Relaxed structures: Pm-3m Pd3Sn(110) on Pm-3m Po(100)

3 cells of Pd3Sn(110) on 6 of Po(100), with [1-11] along [010]; the film is strained by +1.7% and −4.1% in the plane and +1.6% along its normal. The learned potential PET-MAD placed the film on the substrate, for up to three pairs of terminations. DFT then relaxed up to 6 Å on each side of the interface, with the rest of the substrate held and the rest of the film rigid, and the same atoms of each slab alone.

The interface (45 Pd, 24 Po and 15 Sn atoms), relaxed in r2SCAN+rVV10:
84
Lattice="6.6302 0 0 0 9.9453 0 0 0 38.4" pbc="T T F"
Po 3.304 3.278 6.861
Po 6.62 3.278 6.861
Po 3.304 6.593 6.861
Po 6.62 6.593 6.861
Po 3.304 9.908 6.861
Po 6.62 9.908 6.861
Po 0.005 3.299 10.297
Po 3.32 3.299 10.297
Po 0.005 6.614 10.297
Po 3.32 6.614 10.297
Po 0.005 9.929 10.297
Po 3.32 9.929 10.297
Po 3.328 3.298 13.428
Po 0.014 9.944 13.43
Po 0.014 3.314 13.53
Po 0.017 6.594 13.457
Po 3.324 6.637 13.472
Po 3.328 9.919 13.522
Po 4.04 4.957 16.55
Po 6.197 8.252 16.549
Po 1.794 1.633 16.558
Po 5.111 1.631 17.391
Po 0.715 4.926 17.379
Po 2.885 8.274 17.375
Pd 2.862 0.739 18.92
Pd 0.732 2.515 18.929
Pd 5.092 4.072 18.935
Pd 2.936 5.822 18.91
Pd 0.666 7.385 18.915
Pd 5.131 9.125 18.934
Sn 2.908 3.284 20.348
Sn 5.114 6.6 20.335
Sn 0.687 9.918 20.345
Pd 5.111 1.626 20.369
Pd 0.702 4.949 20.376
Pd 2.896 8.254 20.378
Pd 2.895 0.798 21.772
Pd 0.698 2.458 21.774
Pd 5.112 4.112 21.778
Pd 2.913 5.773 21.771
Pd 0.684 7.427 21.773
Pd 5.115 9.089 21.778
Sn 5.113 1.627 23.187
Pd 2.903 3.285 23.194
Sn 0.695 4.944 23.188
Pd 5.113 6.6 23.193
Sn 2.902 8.256 23.188
Pd 0.693 9.915 23.194
Pd 2.903 0.798 24.611
Pd 0.693 2.456 24.611
Pd 5.113 4.114 24.611
Pd 2.903 5.771 24.611
Pd 0.693 7.429 24.611
Pd 5.113 9.086 24.611
Pd 5.113 1.627 26.045
Sn 2.903 3.285 26.045
Pd 0.693 4.942 26.045
Sn 5.113 6.6 26.045
Pd 2.903 8.257 26.045
Sn 0.693 9.915 26.045
Pd 2.904 0.797 27.471
Pd 0.695 2.455 27.471
Pd 5.114 4.112 27.471
Pd 2.905 5.771 27.471
Pd 0.694 7.427 27.471
Pd 5.115 9.086 27.471
Sn 5.114 1.625 28.878
Pd 2.904 3.285 28.88
Sn 0.693 4.94 28.878
Pd 5.114 6.6 28.88
Sn 2.904 8.255 28.878
Pd 0.694 9.915 28.88
Pd 2.897 0.805 30.339
Pd 0.7 2.447 30.337
Pd 5.107 4.12 30.339
Pd 2.91 5.762 30.337
Pd 0.687 7.435 30.339
Pd 5.12 9.078 30.337
Pd 5.113 1.627 31.648
Pd 0.693 4.942 31.648
Pd 2.903 8.257 31.648
Sn 2.901 3.284 31.664
Sn 5.111 6.599 31.664
Sn 0.691 9.914 31.664

The strained slab of Pm-3m Pd3Sn(110) alone (45 Pd and 15 Sn atoms), relaxed in r2SCAN+rVV10:
60
Lattice="6.6302 0 0 0 9.9453 0 0 0 25.92" pbc="T T F"
Pd 2.898 0.768 6.663
Pd 0.704 2.47 6.664
Pd 5.108 4.082 6.663
Pd 2.915 5.786 6.663
Pd 0.687 7.396 6.663
Pd 5.125 9.102 6.664
Sn 2.906 3.277 7.891
Sn 5.115 6.593 7.891
Sn 0.696 9.908 7.891
Pd 5.115 1.62 7.982
Pd 0.696 4.934 7.982
Pd 2.905 8.251 7.98
Pd 2.904 0.797 9.396
Pd 0.693 2.447 9.397
Pd 5.114 4.113 9.396
Pd 2.904 5.763 9.397
Pd 0.694 7.427 9.395
Pd 5.113 9.076 9.397
Sn 5.114 1.622 10.801
Pd 2.904 3.28 10.79
Sn 0.694 4.937 10.801
Pd 5.114 6.595 10.791
Sn 2.904 8.252 10.8
Pd 0.694 9.91 10.79
Pd 2.903 0.795 12.216
Pd 0.693 2.452 12.216
Pd 5.113 4.11 12.216
Pd 2.903 5.767 12.216
Pd 0.693 7.425 12.216
Pd 5.113 9.082 12.216
Pd 5.113 1.623 13.65
Sn 2.903 3.281 13.65
Pd 0.693 4.939 13.65
Sn 5.113 6.596 13.65
Pd 2.903 8.254 13.65
Sn 0.693 9.911 13.65
Pd 2.904 0.793 15.076
Pd 0.695 2.452 15.076
Pd 5.114 4.108 15.076
Pd 2.905 5.767 15.076
Pd 0.694 7.424 15.076
Pd 5.115 9.082 15.076
Sn 5.114 1.621 16.483
Pd 2.904 3.281 16.485
Sn 0.693 4.936 16.483
Pd 5.114 6.596 16.485
Sn 2.903 8.251 16.483
Pd 0.694 9.911 16.485
Pd 2.897 0.801 17.944
Pd 0.7 2.443 17.942
Pd 5.107 4.116 17.944
Pd 2.91 5.758 17.942
Pd 0.687 7.431 17.944
Pd 5.12 9.074 17.942
Pd 5.113 1.623 19.253
Sn 2.901 3.28 19.269
Pd 0.693 4.938 19.253
Sn 5.111 6.595 19.269
Pd 2.903 8.253 19.253
Sn 0.691 9.91 19.269

The interface (45 Pd, 24 Po and 15 Sn atoms), relaxed in r2SCAN+rVV10:
84
Lattice="6.6302 0 0 0 9.9453 0 0 0 40.32" pbc="T T F"
Po 3.304 3.278 7.32
Po 6.62 3.278 7.32
Po 3.304 6.593 7.32
Po 6.62 6.593 7.32
Po 3.304 9.908 7.32
Po 6.62 9.908 7.32
Po 0.005 3.299 10.756
Po 3.32 3.299 10.756
Po 0.005 6.614 10.756
Po 3.32 6.614 10.756
Po 0.005 9.929 10.756
Po 3.32 9.929 10.756
Po 3.334 3.281 13.885
Po 0.045 6.578 13.929
Po 3.36 6.597 13.921
Po 6.62 9.916 13.896
Po 0.019 3.291 13.956
Po 3.3 9.904 13.98
Po 1.52 2.042 17.046
Po 3.738 5.354 17.062
Po 5.909 8.653 17.056
Po 4.594 2.282 17.734
Po 0.18 5.621 17.727
Po 2.339 8.974 17.74
Pd 0.311 3.153 19.184
Pd 2.508 6.479 19.185
Pd 4.713 9.788 19.191
Sn 0.243 0.732 20.534
Pd 4.569 2.398 20.475
Sn 2.456 4.043 20.533
Pd 0.144 5.705 20.471
Sn 4.667 7.361 20.524
Pd 2.349 9.027 20.474
Pd 2.392 1.563 21.902
Pd 0.185 3.218 21.946
Pd 4.601 4.879 21.902
Pd 2.392 6.533 21.944
Pd 0.178 8.189 21.902
Pd 4.6 9.845 21.948
Pd 0.202 0.709 23.347
Sn 4.618 2.379 23.347
Pd 2.412 4.027 23.348
Sn 0.195 5.694 23.347
Pd 4.62 7.34 23.347
Sn 2.405 9.007 23.35
Pd 2.409 1.542 24.768
Pd 0.202 3.2 24.771
Pd 4.62 4.856 24.77
Pd 2.41 6.516 24.771
Pd 0.198 8.172 24.77
Pd 4.621 9.831 24.771
Sn 0.195 0.719 26.192
Pd 4.615 2.376 26.192
Sn 2.405 4.034 26.192
Pd 0.195 5.691 26.192
Sn 4.615 7.349 26.192
Pd 2.405 9.006 26.192
Pd 2.405 1.547 27.626
Pd 0.195 3.205 27.626
Pd 4.615 4.862 27.626
Pd 2.405 6.52 27.626
Pd 0.195 8.178 27.626
Pd 4.615 9.835 27.626
Sn 4.604 2.378 29.035
Sn 0.184 5.693 29.035
Sn 2.394 9.008 29.035
Pd 0.207 0.709 29.056
Pd 2.417 4.024 29.056
Pd 4.627 7.339 29.056
Pd 0.168 3.226 30.398
Pd 2.378 6.541 30.398
Pd 4.588 9.856 30.398
Pd 2.363 1.578 30.524
Pd 4.573 4.893 30.524
Pd 0.153 8.208 30.524
Pd 4.6 2.369 31.809
Pd 0.18 5.684 31.809
Pd 2.39 8.999 31.809
Sn 0.261 0.71 31.943
Sn 2.471 4.026 31.943
Sn 4.681 7.341 31.943
Pd 0.281 3.141 33.075
Pd 2.491 6.457 33.075
Pd 4.701 9.772 33.075

The strained slab of Pm-3m Pd3Sn(110) alone (45 Pd and 15 Sn atoms), relaxed in r2SCAN+rVV10:
60
Lattice="6.6302 0 0 0 9.9453 0 0 0 26.88" pbc="T T F"
Pd 0.288 3.178 6.579
Pd 2.498 6.493 6.58
Pd 4.711 9.805 6.58
Sn 0.262 0.743 7.727
Sn 2.471 4.057 7.726
Sn 4.681 7.371 7.727
Pd 4.594 2.397 7.776
Pd 0.175 5.712 7.778
Pd 2.386 9.029 7.777
Pd 2.376 1.605 9.102
Pd 4.585 4.918 9.102
Pd 0.165 8.235 9.1
Pd 0.159 3.249 9.236
Pd 2.37 6.566 9.237
Pd 4.58 9.881 9.238
Pd 0.207 0.729 10.579
Sn 4.606 2.398 10.599
Pd 2.417 4.045 10.578
Sn 0.186 5.713 10.599
Pd 4.628 7.359 10.578
Sn 2.396 9.027 10.599
Pd 2.413 1.553 12.004
Pd 0.207 3.221 12.025
Pd 4.623 4.868 12.004
Pd 2.418 6.536 12.026
Pd 0.203 8.183 12.004
Pd 4.628 9.851 12.026
Sn 0.196 0.74 13.432
Pd 4.616 2.398 13.432
Sn 2.406 4.055 13.432
Pd 0.196 5.713 13.432
Sn 4.616 7.37 13.432
Pd 2.406 9.028 13.432
Pd 2.406 1.569 14.865
Pd 0.196 3.227 14.865
Pd 4.616 4.884 14.865
Pd 2.406 6.542 14.865
Pd 0.196 8.199 14.865
Pd 4.616 9.857 14.865
Pd 0.207 0.731 16.296
Sn 4.604 2.399 16.275
Pd 2.418 4.046 16.296
Sn 0.184 5.715 16.275
Pd 4.628 7.361 16.296
Sn 2.394 9.03 16.275
Pd 0.169 3.248 17.637
Pd 2.379 6.563 17.637
Pd 4.589 9.878 17.637
Pd 2.364 1.599 17.764
Pd 4.574 4.914 17.764
Pd 0.154 8.229 17.764
Pd 4.601 2.391 19.049
Pd 0.181 5.706 19.049
Pd 2.39 9.021 19.049
Sn 0.262 0.732 19.183
Sn 2.472 4.047 19.183
Sn 4.682 7.362 19.183
Pd 0.281 3.163 20.315
Pd 2.491 6.478 20.315
Pd 4.701 9.793 20.315

The interface (45 Pd, 24 Po and 15 Sn atoms), relaxed in r2SCAN+rVV10:
84
Lattice="6.6302 0 0 0 9.9453 0 0 0 40.32" pbc="T T F"
Po 3.304 3.278 7.458
Po 6.62 3.278 7.458
Po 3.304 6.593 7.458
Po 6.62 6.593 7.458
Po 3.304 9.908 7.458
Po 6.62 9.908 7.458
Po 0.005 3.299 10.894
Po 3.32 3.299 10.894
Po 0.005 6.614 10.894
Po 3.32 6.614 10.894
Po 0.005 9.929 10.894
Po 3.32 9.929 10.894
Po 0.039 0.003 14.027
Po 3.373 3.311 14.034
Po 3.371 6.652 14.047
Po 3.36 9.94 14.119
Po 0.051 3.34 14.159
Po 0.067 6.594 14.152
Po 0.459 9.94 17.331
Po 3.288 3.385 17.363
Po 4.102 6.813 17.372
Po 3.736 0.079 17.978
Po 1.001 6.81 18.107
Po 6.272 3.182 18.305
Pd 2.58 8.297 20.005
Pd 4.77 1.654 20.118
Pd 0.376 5.049 20.15
Sn 0.366 0.019 20.332
Sn 2.605 3.388 20.338
Sn 4.775 6.623 20.348
Pd 0.365 2.506 21.538
Pd 2.589 0.858 21.578
Pd 4.808 4.166 21.624
Pd 2.58 5.836 21.627
Pd 0.398 7.508 21.564
Pd 4.755 9.097 21.566
Pd 0.356 0.029 23.044
Sn 4.784 1.67 23.064
Pd 2.566 3.333 23.061
Sn 0.377 5 23.095
Pd 4.815 6.652 23.071
Sn 2.582 8.324 23.061
Pd 0.359 2.502 24.449
Pd 2.574 0.853 24.469
Pd 4.783 4.162 24.474
Pd 2.588 5.827 24.476
Pd 0.383 7.498 24.464
Pd 4.789 9.136 24.469
Sn 0.371 0.023 25.903
Pd 4.791 1.68 25.903
Sn 2.581 3.338 25.903
Pd 0.371 4.995 25.903
Sn 4.791 6.653 25.903
Pd 2.581 8.31 25.903
Pd 2.581 0.852 27.337
Pd 0.371 2.509 27.337
Pd 4.791 4.167 27.337
Pd 2.581 5.824 27.337
Pd 0.371 7.482 27.337
Pd 4.791 9.139 27.337
Pd 0.372 0.021 28.759
Sn 4.791 1.677 28.752
Pd 2.582 3.337 28.759
Sn 0.371 4.992 28.752
Pd 4.792 6.652 28.759
Sn 2.581 8.307 28.752
Pd 2.575 0.857 30.147
Pd 0.376 2.505 30.143
Pd 4.785 4.172 30.147
Pd 2.586 5.82 30.143
Pd 0.365 7.487 30.147
Pd 4.796 9.135 30.143
Pd 4.793 1.675 31.546
Pd 0.373 4.99 31.546
Pd 2.583 8.306 31.546
Sn 0.375 0.017 31.683
Sn 2.585 3.332 31.683
Sn 4.795 6.647 31.683
Pd 2.581 0.829 32.9
Pd 0.382 2.515 32.895
Pd 4.791 4.144 32.9
Pd 2.592 5.83 32.895
Pd 0.371 7.459 32.9
Pd 4.802 9.145 32.895

The strained slab of Pm-3m Pd3Sn(110) alone (45 Pd and 15 Sn atoms), relaxed in r2SCAN+rVV10:
60
Lattice="6.6302 0 0 0 9.9453 0 0 0 25.92" pbc="T T F"
Pd 4.788 1.673 6.635
Pd 0.368 4.989 6.635
Pd 2.578 8.304 6.635
Sn 0.368 0.016 6.67
Sn 2.578 3.331 6.67
Sn 4.788 6.646 6.67
Pd 2.578 0.846 7.965
Pd 0.369 2.5 7.964
Pd 4.787 4.161 7.965
Pd 2.579 5.815 7.964
Pd 0.367 7.476 7.965
Pd 4.79 9.13 7.964
Pd 0.368 0.016 9.435
Sn 4.788 1.673 9.437
Pd 2.578 3.331 9.435
Sn 0.368 4.988 9.437
Pd 4.788 6.646 9.435
Sn 2.578 8.303 9.437
Pd 2.577 0.84 10.845
Pd 0.369 2.508 10.844
Pd 4.787 4.155 10.845
Pd 2.579 5.823 10.844
Pd 0.367 7.47 10.845
Pd 4.789 9.138 10.844
Sn 0.368 0.016 12.271
Pd 4.788 1.674 12.271
Sn 2.578 3.332 12.271
Pd 0.368 4.989 12.271
Sn 4.788 6.647 12.271
Pd 2.578 8.304 12.271
Pd 2.578 0.845 13.705
Pd 0.368 2.503 13.705
Pd 4.788 4.16 13.705
Pd 2.578 5.818 13.705
Pd 0.368 7.475 13.705
Pd 4.788 9.133 13.705
Pd 0.369 0.015 15.127
Sn 4.788 1.671 15.12
Pd 2.579 3.33 15.127
Sn 0.368 4.986 15.12
Pd 4.789 6.645 15.127
Sn 2.578 8.301 15.12
Pd 2.572 0.85 16.515
Pd 0.374 2.498 16.512
Pd 4.783 4.165 16.515
Pd 2.584 5.813 16.512
Pd 0.362 7.481 16.515
Pd 4.794 9.128 16.512
Pd 4.79 1.669 17.915
Pd 0.37 4.984 17.915
Pd 2.58 8.299 17.915
Sn 0.372 0.011 18.051
Sn 2.582 3.326 18.051
Sn 4.792 6.641 18.051
Pd 2.578 0.823 19.268
Pd 0.379 2.508 19.263
Pd 4.788 4.138 19.268
Pd 2.589 5.824 19.263
Pd 0.368 7.453 19.268
Pd 4.8 9.139 19.263
